Relaxed surfaces of Ca2InHg5 (Pmmn)

Miller indices refer to the conventional cell with roughly a = 5.0 Å, b = 6.8 Å, c = 11.2 Å. A slab's termination, or an adsorbate's site, needn't be the most stable one. Unless it was free, the lattice is the bulk crystal's, which may come from another functional.

A (001) slab with O added as an adsorbate (4 Ca, 10 Hg, 2 In and 1 O atoms), relaxed in r2SCAN with the first 10 atoms held:
17
Lattice="5.0681 0 0 0 6.895 0 0 0 24.5399" pbc="T T F"
Hg 3.801 5.171 6.491
Ca 3.801 1.724 6.684
Hg 1.267 3.573 7.013
Hg 1.267 6.77 7.013
Hg 3.801 3.55 9.382
Hg 3.801 6.792 9.382
Ca 1.267 1.724 9.71
In 1.267 5.171 9.921
In 3.801 1.724 12.119
Ca 3.801 5.171 12.33
Hg 1.284 0.108 12.469
Hg 1.281 3.309 12.549
O 4.05 5.242 14.424
Ca 0.953 5.247 15.142
Hg 0.841 2.012 15.281
Hg 3.387 0.523 15.442
Hg 3.325 3.505 16.617

A (001) slab with O added as an adsorbate (4 Ca, 10 Hg, 2 In and 1 O atoms), relaxed in r2SCAN with the first 10 atoms held:
17
Lattice="5.0681 0 0 0 6.895 0 0 0 24.5399" pbc="T T F"
Hg 3.801 5.171 6.491
Ca 3.801 1.724 6.684
Hg 1.267 3.573 7.013
Hg 1.267 6.77 7.013
Hg 3.801 3.55 9.382
Hg 3.801 6.792 9.382
Ca 1.267 1.724 9.71
In 1.267 5.171 9.921
In 3.801 1.724 12.119
Ca 3.801 5.171 12.33
Hg 1.262 0.05 12.715
Hg 1.262 3.397 12.715
Hg 3.765 0.238 14.802
Hg 3.765 3.209 14.802
Hg 1.255 1.724 15.64
Ca 1.212 5.171 15.786
O 4.109 5.171 16.005

A (001) slab (4 Ca, 10 Hg and 2 In atoms), relaxed in r2SCAN with the first 10 atoms held:
16
Lattice="5.0681 0 0 0 6.895 0 0 0 24.5399" pbc="T T F"
Hg 3.801 5.171 6.491
Ca 3.801 1.724 6.684
Hg 1.267 3.573 7.013
Hg 1.267 6.77 7.013
Hg 3.801 3.55 9.382
Hg 3.801 6.792 9.382
Ca 1.267 1.724 9.71
In 1.267 5.171 9.921
In 3.801 1.724 12.119
Ca 3.801 5.171 12.33
Hg 1.267 0.116 12.696
Hg 1.267 3.325 12.694
Hg 3.792 0.128 15.029
Hg 3.792 3.328 15.028
Ca 1.259 5.173 15.368
Hg 1.258 1.73 15.556

A (001) slab with CO added as an adsorbate (1 C, 4 Ca, 10 Hg, 2 In and 1 O atoms), relaxed in r2SCAN with the first 10 atoms held:
18
Lattice="5.0681 0 0 0 6.895 0 0 0 24.5399" pbc="T T F"
Hg 3.801 5.171 6.491
Ca 3.801 1.724 6.684
Hg 1.267 3.573 7.013
Hg 1.267 6.77 7.013
Hg 3.801 3.55 9.382
Hg 3.801 6.792 9.382
Ca 1.267 1.724 9.71
In 1.267 5.171 9.921
In 3.801 1.724 12.119
Ca 3.801 5.171 12.33
Hg 1.267 0.111 12.715
Hg 1.267 3.331 12.679
Hg 3.801 0.126 15.031
Hg 3.801 3.331 14.993
Ca 1.267 5.171 15.405
Hg 1.267 1.749 15.555
C 1.267 6.119 17.813
O 1.267 6.574 18.85
